Relaxed crystal structures

AlPO4 (P3221), relaxed in PBE:
{"group": "P3_221", "cell": {"a": 5.058, "c": 11.17}, "sites": [["Al", "3a", 0.4729, 0, "2/3"], ["P", "3b", 0.4736, 0, "1/6"], ["O", "6c", 0.1365, 0.7198, 0.7348], ["O", "6c", 0.1702, 0.7529, 0.2215]]}

BPO4 (P3221), relaxed in PBE:
{"group": "P3_221", "cell": {"a": 4.548, "c": 10.057}, "sites": [["B", "3a", 0.47, 0, "2/3"], ["P", "3b", 0.4689, 0, "1/6"], ["O", "6c", 0.143, 0.7355, 0.7208], ["O", "6c", 0.1297, 0.7242, 0.2257]]}

LaPO4 (P6222), relaxed in PBE:
{"group": "P6_222", "cell": {"a": 7.278, "c": 6.502}, "sites": [["La", "3c", 0.5, 0, 0], ["P", "3d", 0.5, 0, 0.5], ["O", "12k", 0.4472, 0.1362, 0.3536]]}
